Relaxed structures: Zn2Ga

In Zn2Ga, one Ga atom in 9 was replaced by Ge, Cd or In. All runs used one cell of 27 atoms, in which the atoms and the lattice relaxed.

Zn2Ga (I4/mmm), relaxed in r2SCAN:
{"group": "I4/mmm", "cell": {"a": 3.604, "c": 7.382}, "sites": [["Ga", "2a", 0, 0, 0], ["Zn", "4e", 0, 0, 0.3342]]}

Zn2Ga (I4/mmm), relaxed in PBEsol:
{"group": "I4/mmm", "cell": {"a": 3.562, "c": 7.394}, "sites": [["Ga", "2a", 0, 0, 0], ["Zn", "4e", 0, 0, 0.3342]]}

Zn2Ga (I4/mmm), relaxed in r2SCAN+SOC:
{"group": "I4/mmm", "cell": {"a": 3.604, "c": 7.381}, "sites": [["Ga", "2a", 0, 0, 0], ["Zn", "4e", 0, 0, 0.3341]]}

Zn2Ga (I4/mmm), relaxed in HSE06:
{"group": "I4/mmm", "cell": {"a": 3.645, "c": 7.505}, "sites": [["Ga", "2a", 0, 0, 0], ["Zn", "4e", 0, 0, 0.3343]]}

Zn2Ga (I4/mmm), relaxed in HISS:
{"group": "I4/mmm", "cell": {"a": 3.626, "c": 7.457}, "sites": [["Ga", "2a", 0, 0, 0], ["Zn", "4e", 0, 0, 0.334]]}

Ge substituting for Ga in Zn2Ga (I4/mmm), 1 in 9, relaxed in r2SCAN (doubtful: the cells may differ in a second way, such as a distortion that only some of them made, so their differences needn't come from the stated change):
{"group": "I4/mmm", "cell": {"a": 10.886, "c": 7.35}, "sites": [["Ga", "8h", 0.1778, 0.1778, 0.5], ["Ga", "8i", 0, 0.3587, 0], ["Ge", "2a", 0, 0, 0], ["Zn", "4e", 0, 0, 0.3377], ["Zn", "16m", 0.1628, 0.1628, 0.1649], ["Zn", "16n", 0, 0.3192, 0.3318]]}

Ge substituting for Ga in Zn2Ga (I4/mmm), 1 in 9, relaxed in PBEsol:
{"group": "I4/mmm", "cell": {"a": 10.689, "c": 7.431}, "sites": [["Ga", "8h", 0.1676, 0.1676, 0.5], ["Ga", "8i", 0, 0.338, 0], ["Ge", "2a", 0, 0, 0], ["Zn", "4e", 0, 0, 0.3357], ["Zn", "16m", 0.1677, 0.1677, 0.1652], ["Zn", "16n", 0, 0.3307, 0.3339]]}

Ge substituting for Ga in Zn2Ga (I4/mmm), 1 in 9, relaxed in r2SCAN+SOC (doubtful: the cells may differ in a second way, such as a distortion that only some of them made, so their differences needn't come from the stated change):
{"group": "I4/mmm", "cell": {"a": 10.883, "c": 7.35}, "sites": [["Ga", "8h", 0.178, 0.178, 0.5], ["Ga", "8i", 0, 0.3587, 0], ["Ge", "2a", 0, 0, 0], ["Zn", "4e", 0, 0, 0.3377], ["Zn", "16m", 0.1627, 0.1627, 0.165], ["Zn", "16n", 0, 0.3191, 0.3316]]}

Ge substituting for Ga in Zn2Ga (I4/mmm), 1 in 9, relaxed in HSE06 (doubtful: the cells may differ in a second way, such as a distortion that only some of them made, so their differences needn't come from the stated change):
{"group": "I4/mmm", "cell": {"a": 10.98, "c": 7.485}, "sites": [["Ga", "8h", 0.1745, 0.1745, 0.5], ["Ga", "8i", 0, 0.351, 0], ["Ge", "2a", 0, 0, 0], ["Zn", "4e", 0, 0, 0.3373], ["Zn", "16m", 0.164, 0.164, 0.1644], ["Zn", "16n", 0, 0.3237, 0.333]]}

Ge substituting for Ga in Zn2Ga (I4/mmm), 1 in 9, relaxed in HISS (doubtful: the cells may differ in a second way, such as a distortion that only some of them made, so their differences needn't come from the stated change):
{"group": "I4/mmm", "cell": {"a": 10.924, "c": 7.431}, "sites": [["Ga", "8h", 0.175, 0.175, 0.5], ["Ga", "8i", 0, 0.3523, 0], ["Ge", "2a", 0, 0, 0], ["Zn", "4e", 0, 0, 0.337], ["Zn", "16m", 0.1639, 0.1639, 0.1646], ["Zn", "16n", 0, 0.3233, 0.3327]]}

Cd substituting for Ga in Zn2Ga (I4/mmm), 1 in 9, relaxed in r2SCAN:
{"group": "I4/mmm", "cell": {"a": 10.799, "c": 7.466}, "sites": [["Cd", "2a", 0, 0, 0], ["Ga", "8h", 0.1653, 0.1653, 0.5], ["Ga", "8i", 0, 0.3294, 0], ["Zn", "4e", 0, 0, 0.3393], ["Zn", "16m", 0.1695, 0.1695, 0.167], ["Zn", "16n", 0, 0.336, 0.3343]]}

Cd substituting for Ga in Zn2Ga (I4/mmm), 1 in 9, relaxed in PBEsol:
{"group": "I4/mmm", "cell": {"a": 10.68, "c": 7.468}, "sites": [["Cd", "2a", 0, 0, 0], ["Ga", "8h", 0.1657, 0.1657, 0.5], ["Ga", "8i", 0, 0.3314, 0], ["Zn", "4e", 0, 0, 0.339], ["Zn", "16m", 0.169, 0.169, 0.167], ["Zn", "16n", 0, 0.335, 0.3341]]}

Cd substituting for Ga in Zn2Ga (I4/mmm), 1 in 9, relaxed in r2SCAN+SOC:
{"group": "I4/mmm", "cell": {"a": 10.796, "c": 7.465}, "sites": [["Cd", "2a", 0, 0, 0], ["Ga", "8h", 0.1655, 0.1655, 0.5], ["Ga", "8i", 0, 0.3298, 0], ["Zn", "4e", 0, 0, 0.3393], ["Zn", "16m", 0.1695, 0.1695, 0.167], ["Zn", "16n", 0, 0.3358, 0.3344]]}

Cd substituting for Ga in Zn2Ga (I4/mmm), 1 in 9, relaxed in HSE06:
{"group": "I4/mmm", "cell": {"a": 10.921, "c": 7.592}, "sites": [["Cd", "2a", 0, 0, 0], ["Ga", "8h", 0.1661, 0.1661, 0.5], ["Ga", "8i", 0, 0.3316, 0], ["Zn", "4e", 0, 0, 0.3391], ["Zn", "16m", 0.1687, 0.1687, 0.1669], ["Zn", "16n", 0, 0.3348, 0.3342]]}

Cd substituting for Ga in Zn2Ga (I4/mmm), 1 in 9, relaxed in HISS:
{"group": "I4/mmm", "cell": {"a": 10.864, "c": 7.545}, "sites": [["Cd", "2a", 0, 0, 0], ["Ga", "8h", 0.1663, 0.1663, 0.5], ["Ga", "8i", 0, 0.3314, 0], ["Zn", "4e", 0, 0, 0.3393], ["Zn", "16m", 0.1686, 0.1686, 0.1672], ["Zn", "16n", 0, 0.3349, 0.334]]}

In substituting for Ga in Zn2Ga (I4/mmm), 1 in 9, relaxed in r2SCAN:
{"group": "I4/mmm", "cell": {"a": 10.888, "c": 7.429}, "sites": [["Ga", "8h", 0.1635, 0.1635, 0.5], ["Ga", "8i", 0, 0.3316, 0], ["In", "2a", 0, 0, 0], ["Zn", "4e", 0, 0, 0.3408], ["Zn", "16m", 0.1725, 0.1725, 0.1664], ["Zn", "16n", 0, 0.3355, 0.3344]]}

In substituting for Ga in Zn2Ga (I4/mmm), 1 in 9, relaxed in PBEsol:
{"group": "I4/mmm", "cell": {"a": 10.752, "c": 7.445}, "sites": [["Ga", "8h", 0.1639, 0.1639, 0.5], ["Ga", "8i", 0, 0.3336, 0], ["In", "2a", 0, 0, 0], ["Zn", "4e", 0, 0, 0.3404], ["Zn", "16m", 0.172, 0.172, 0.1664], ["Zn", "16n", 0, 0.3342, 0.3342]]}

In substituting for Ga in Zn2Ga (I4/mmm), 1 in 9, relaxed in r2SCAN+SOC:
{"group": "I4/mmm", "cell": {"a": 10.885, "c": 7.428}, "sites": [["Ga", "8h", 0.1635, 0.1635, 0.5], ["Ga", "8i", 0, 0.3318, 0], ["In", "2a", 0, 0, 0], ["Zn", "4e", 0, 0, 0.3407], ["Zn", "16m", 0.1724, 0.1724, 0.1665], ["Zn", "16n", 0, 0.3353, 0.3343]]}

In substituting for Ga in Zn2Ga (I4/mmm), 1 in 9, relaxed in HSE06:
{"group": "I4/mmm", "cell": {"a": 11.006, "c": 7.552}, "sites": [["Ga", "8h", 0.1647, 0.1647, 0.5], ["Ga", "8i", 0, 0.3336, 0], ["In", "2a", 0, 0, 0], ["Zn", "4e", 0, 0, 0.3406], ["Zn", "16m", 0.1714, 0.1714, 0.1663], ["Zn", "16n", 0, 0.334, 0.3344]]}

In substituting for Ga in Zn2Ga (I4/mmm), 1 in 9, relaxed in HISS:
{"group": "I4/mmm", "cell": {"a": 10.947, "c": 7.504}, "sites": [["Ga", "8h", 0.165, 0.165, 0.5], ["Ga", "8i", 0, 0.3339, 0], ["In", "2a", 0, 0, 0], ["Zn", "4e", 0, 0, 0.3405], ["Zn", "16m", 0.1713, 0.1713, 0.1666], ["Zn", "16n", 0, 0.334, 0.3341]]}
